Relaxed point defects in In3AlAs4 (P-43m)

Each is one defect in a periodic cell, named by the atoms that it adds and removes. Nearby atoms may have rearranged, and its site needn't be the most stable one. Unless it was free, the lattice is the bulk crystal's, which may come from another functional.

V in place of one Al atom (Al5As24In18V, charge -1, atomic moments summing to 2.5 μB), loosely relaxed in r2SCAN+rVV10:
48
Lattice="-5.9717 -5.9717 5.9717 -5.9717 5.9717 5.9717 -5.9717 0 -11.9433" pbc="T T T"
As -10.548 -1.444 -7.365
As -7.382 1.42 -7.427
Al -5.959 0.008 -5.985
In -8.929 2.984 -6.014
In -8.962 -2.999 -5.947
As -10.534 -4.568 -4.583
As -7.396 -1.41 -4.552
As -10.513 1.462 -4.551
As -4.541 1.444 -4.546
In -11.904 -3.002 -3.016
In -5.975 -2.965 -2.984
In -14.869 -0.017 -3.036
In -8.965 0.018 -3.001
In -2.98 0.041 -2.967
In -11.969 3.004 -2.984
As -16.398 -1.427 -1.501
As -10.517 -1.412 -1.434
As -4.544 -1.42 -1.428
As -13.371 1.431 -1.427
As -7.401 1.439 -1.437
As -10.499 4.552 -1.44
In -8.959 -2.963 -0.003
Al -11.946 0.009 0.004
Al -5.974 0.009 -0.001
In -8.959 2.993 -0.002
As -13.374 -1.422 1.429
As -7.401 -1.415 1.434
As -10.516 1.439 1.435
As -4.545 1.432 1.425
As -7.419 4.551 1.438
As -1.525 -1.433 1.503
In -11.94 -2.966 2.982
In -6.007 -3.003 3.011
In -14.938 0.042 2.964
In -8.952 0.018 2.997
In -3.048 -0.015 3.034
In -5.946 3.006 2.98
As -13.375 1.444 4.544
As -7.402 1.461 4.547
As -7.379 -4.568 4.577
As -10.521 -1.409 4.551
In -8.952 -2.999 5.94
Al -11.96 0.007 5.984
Al -5.973 0.015 5.972
In -8.988 2.982 6.006
V -5.976 5.829 5.974
As -7.369 -1.446 7.364
As -10.533 1.418 7.424

V in place of one Al atom (Al5As24In18V, charge +1, atomic moments summing to 1 μB), relaxed in r2SCAN+rVV10:
48
Lattice="-5.9717 -5.9717 5.9717 -5.9717 5.9717 5.9717 -5.9717 0 -11.9433" pbc="T T T"
In -8.959 0.009 -8.952
As -10.508 -1.433 -7.399
As -7.396 1.433 -7.405
In -8.94 -2.98 -5.983
Al -5.972 0.004 -5.964
In -8.954 2.979 -5.961
As -10.556 -4.545 -4.569
As -13.327 4.544 -4.573
As -7.401 -1.428 -4.541
As -10.506 1.423 -4.542
As -4.543 1.441 -4.536
In -11.953 -2.965 -2.974
In -5.966 -2.978 -2.988
In -8.944 0.002 -2.98
In -3 -0.01 -2.991
In -11.915 2.975 -2.976
As -10.504 -1.424 -1.429
As -4.547 -1.422 -1.418
As -13.376 1.426 -1.435
As -7.399 1.44 -1.429
As -10.514 4.556 -1.428
In -8.958 -2.991 -0.003
Al -11.935 0.005 -0.005
Al -5.982 0.007 0.005
In -8.958 2.99 -0.002
As -13.37 -1.422 1.418
As -7.41 -1.428 1.426
As -10.515 1.44 1.426
As -4.543 1.43 1.435
As -7.404 4.556 1.426
In -11.95 -2.978 2.984
In -5.961 -2.965 2.97
In -14.919 -0.01 2.987
In -8.97 0.001 2.975
In -6 2.981 2.974
As -10.516 -1.425 4.537
As -13.373 1.439 4.531
As -7.407 1.423 4.537
As -7.361 -4.545 4.566
As -4.6 4.557 4.579
V -5.981 -5.962 5.977
In -8.977 -2.979 5.979
Al -11.946 0.003 5.962
Al -5.972 0.006 5.971
In -8.965 2.972 5.955
As -7.408 -1.431 7.399
As -10.522 1.428 7.406
In -8.956 0.007 8.948

V in place of one Al atom (Al5As24In18V, charge +2), relaxed in HSE06:
48
Lattice="-5.9717 -5.9717 5.9717 -5.9717 5.9717 5.9717 -5.9717 0 -11.9433" pbc="T T T"
In -8.97 0.04 -8.937
As -10.505 -1.436 -7.402
As -7.404 1.441 -7.393
In -8.933 -2.976 -6.001
Al -5.98 0.002 -5.948
In -8.953 2.981 -5.928
As -10.572 -4.589 -4.592
As -13.306 4.605 -4.602
As -7.409 -1.442 -4.531
As -10.511 1.421 -4.542
As -4.542 1.442 -4.532
In -11.977 -2.965 -2.97
In -8.942 0.002 -2.979
In -3.016 -0.034 -3
In -11.883 2.979 -2.969
In -5.983 2.987 -2.988
As -10.496 -1.44 -1.444
As -4.556 -1.418 -1.414
As -13.372 1.435 -1.445
As -7.402 1.438 -1.429
As -10.516 4.564 -1.418
In -8.959 -2.998 -0.002
Al -11.922 0.003 -0.018
Al -5.996 0.001 0.016
In -8.958 2.982 -0.003
As -13.362 -1.416 1.412
As -7.419 -1.444 1.444
As -10.511 1.438 1.425
As -4.549 1.436 1.442
As -7.403 4.565 1.417
In -5.938 -2.967 2.968
In -14.904 -0.034 2.999
In -8.972 0 2.976
In -11.934 2.985 2.982
In -6.033 2.981 2.963
As -10.509 -1.44 4.529
As -13.375 1.442 4.528
As -7.402 1.421 4.537
As -7.345 -4.591 4.593
As -4.62 4.614 4.604
Al -11.938 0.002 5.947
In -8.965 2.976 5.923
V -5.977 -5.963 5.976
In -8.984 -2.975 5.998
Al -5.97 0.003 5.969
As -7.409 -1.432 7.398
As -10.513 1.436 7.396
In -8.943 0.036 8.932

V in place of one Al atom (Al5As24In18V, atomic moments summing to 1.9 μB), relaxed in HSE06:
48
Lattice="-5.9717 -5.9717 5.9717 -5.9717 5.9717 5.9717 -5.9717 0 -11.9433" pbc="T T T"
As -7.398 1.432 -7.412
In -8.951 -2.977 -5.971
Al -5.969 0.005 -5.978
In -8.955 2.979 -5.979
As -10.503 -4.527 -4.529
As -7.396 -1.423 -4.544
As -10.511 1.434 -4.539
As -4.544 1.438 -4.547
In -11.939 -2.972 -2.982
In -5.97 -2.981 -2.987
In -8.957 0 -2.989
In -2.995 0.005 -2.994
In -11.944 2.982 -2.98
As -10.512 -1.42 -1.424
As -4.54 -1.43 -1.432
As -13.379 1.43 -1.428
As -7.402 1.435 -1.437
As -10.509 4.544 -1.434
In -8.958 -2.984 -0.003
Al -11.947 0.006 0.006
Al -5.97 0.007 -0.006
V -0.006 0.007 0.005
In -8.958 2.985 -0.003
As -13.377 -1.431 1.43
As -7.405 -1.422 1.422
As -1.445 -1.443 1.441
As -10.512 1.435 1.434
As -4.537 1.431 1.427
As -7.407 4.542 1.431
In -11.944 -2.98 2.983
In -5.976 -2.972 2.978
In -14.921 0.004 2.99
In -8.959 0 2.985
In -2.995 -0.005 2.993
In -5.97 2.984 2.978
As -7.413 -4.527 4.526
As -10.52 -1.421 4.541
As -4.546 -1.429 4.546
As -13.372 1.437 4.542
As -7.404 1.434 4.536
As -4.536 4.536 4.535
In -8.965 -2.978 5.965
Al -11.949 0.004 5.977
Al -5.974 0.007 5.973
In -8.964 2.976 5.974
As -7.402 -1.429 7.397
As -10.519 1.43 7.411
In -8.952 -0.004 8.95

V in place of one Al atom (Al5As24In18V, charge -1, atomic moments summing to 2.5 μB), relaxed in HSE06:
48
Lattice="-5.9717 -5.9717 5.9717 -5.9717 5.9717 5.9717 -5.9717 0 -11.9433" pbc="T T T"
As -7.383 1.42 -7.424
Al -5.96 0.004 -5.987
In -8.929 2.983 -6.014
In -8.962 -2.995 -5.948
As -10.514 -4.546 -4.558
As -7.398 -1.412 -4.551
As -4.545 1.446 -4.551
As -10.514 1.467 -4.548
In -11.906 -2.996 -3.008
In -5.976 -2.967 -2.985
In -14.87 -0.012 -3.04
In -8.966 0.018 -3.002
In -2.984 0.046 -2.976
In -11.977 2.997 -2.974
As -16.382 -1.445 -1.521
As -10.515 -1.412 -1.433
As -4.538 -1.423 -1.437
As -13.375 1.424 -1.42
As -7.402 1.44 -1.441
As -10.498 4.547 -1.443
In -8.958 -2.965 -0.003
Al -11.947 0.005 0.01
Al -5.972 0.005 -0.009
In -8.959 2.992 -0.003
As -13.379 -1.425 1.435
As -7.402 -1.414 1.431
As -10.513 1.44 1.439
As -4.541 1.426 1.417
As -7.421 4.545 1.441
As -1.54 -1.45 1.523
In -11.94 -2.967 2.983
In -6.006 -2.996 3.004
In -14.933 0.045 2.972
In -8.95 0.017 2.999
In -3.048 -0.012 3.037
In -5.938 2.998 2.971
As -10.52 -1.41 4.55
As -13.371 1.445 4.547
As -7.402 1.468 4.544
As -7.399 -4.547 4.554
As -4.576 -1.441 4.577
In -8.952 -2.996 5.94
Al -11.96 0.003 5.987
Al -5.975 0.019 5.972
In -8.989 2.982 6.009
V -5.975 5.834 5.974
As -7.37 -1.444 7.366
As -10.534 1.418 7.421

V in place of one Al atom (Al5As24In18V, charge -2, atomic moments summing to 3 μB), relaxed in HSE06:
48
Lattice="-5.9717 -5.9717 5.9717 -5.9717 5.9717 5.9717 -5.9717 0 -11.9433" pbc="T T T"
As -7.427 -1.429 -10.478
As -7.418 1.413 -7.432
Al -5.977 0.012 -6.012
In -8.96 3.004 -6.029
In -8.971 -3.019 -5.928
As -7.393 -1.409 -4.557
As -10.522 1.464 -4.55
As -4.569 1.458 -4.588
As -10.477 -4.563 -4.498
In -11.899 -3.014 -2.993
In -5.977 -2.961 -2.977
In -14.898 -0.075 -2.999
In -8.971 0.018 -3.014
In -3.006 0.047 -3.026
In -12.005 2.991 -2.977
As -7.403 1.441 -1.452
As -10.523 -1.394 -1.427
As -4.526 -1.421 -1.441
As -13.385 1.404 -1.413
As -10.507 4.534 -1.44
In -8.959 -2.94 -0.001
Al -11.955 0.008 0.026
Al -5.964 0.012 -0.024
V -0.012 0.006 -0.003
In -8.96 2.986 -0.003
As -13.39 -1.425 1.441
As -7.395 -1.393 1.423
As -4.53 1.408 1.412
As -7.409 4.53 1.437
As -10.515 1.441 1.45
In -11.938 -2.962 2.976
In -6.011 -3.008 2.986
In -3.019 -0.073 2.997
In -14.906 0.048 3.019
In -8.943 0.021 3.01
In -5.91 2.994 2.979
As -7.44 -4.552 4.487
As -7.394 1.465 4.55
As -4.573 -1.464 4.572
As -10.526 -1.404 4.554
As -13.349 1.46 4.588
In -8.947 -3.013 5.921
Al -11.943 0.013 6.011
Al -5.974 -0.003 5.972
In -8.959 3.006 6.027
As -7.371 -1.466 7.372
As -10.498 1.413 7.429
As -10.492 -1.42 10.486

V in place of one Al atom (Al5As24In18V, charge -3, atomic moments summing to 3.4 μB), relaxed in HSE06:
48
Lattice="-5.9717 -5.9717 5.9717 -5.9717 5.9717 5.9717 -5.9717 0 -11.9433" pbc="T T T"
As -7.38 1.388 -7.46
As -10.524 4.525 -7.389
In -8.946 2.967 -6.064
V -11.943 -5.967 -5.97
Al -5.948 0.019 -6.012
In -8.976 -2.988 -5.913
As -13.354 -1.454 -4.557
As -10.521 1.461 -4.554
As -4.542 1.459 -4.574
As -10.501 -4.547 -4.535
As -7.373 -1.382 -4.549
In -11.879 -2.993 -3.003
In -5.978 -2.951 -2.968
In -14.934 -0.093 -2.958
In -8.971 0.029 -3.007
In -2.97 0.047 -2.987
In -12.028 2.978 -2.986
As -7.391 1.445 -1.45
As -10.51 4.522 -1.453
As -10.527 -1.37 -1.408
As -4.512 -1.435 -1.429
As -13.409 1.405 -1.396
In -8.959 -2.922 0.001
Al -11.975 0.014 0.032
Al -5.949 0.011 -0.033
In -8.96 2.985 -0.005
As -13.404 -1.438 1.425
As -7.393 -1.369 1.413
As -4.508 1.4 1.391
As -10.531 1.451 1.447
As -7.406 4.515 1.447
In -11.941 -2.954 2.967
In -6.033 -2.994 3
In -2.981 -0.094 2.954
In -14.936 0.048 2.982
In -8.95 0.036 3.003
In -5.888 2.97 2.981
As -7.409 -4.547 4.535
As -10.545 -1.382 4.547
As -4.561 -1.451 4.555
As -13.374 1.462 4.578
As -7.396 1.458 4.555
In -8.941 -2.987 5.908
Al -11.969 0.018 6.013
Al -5.973 -0.015 5.973
In -8.973 2.964 6.055
As -7.4 4.523 7.383
As -10.535 1.389 7.457
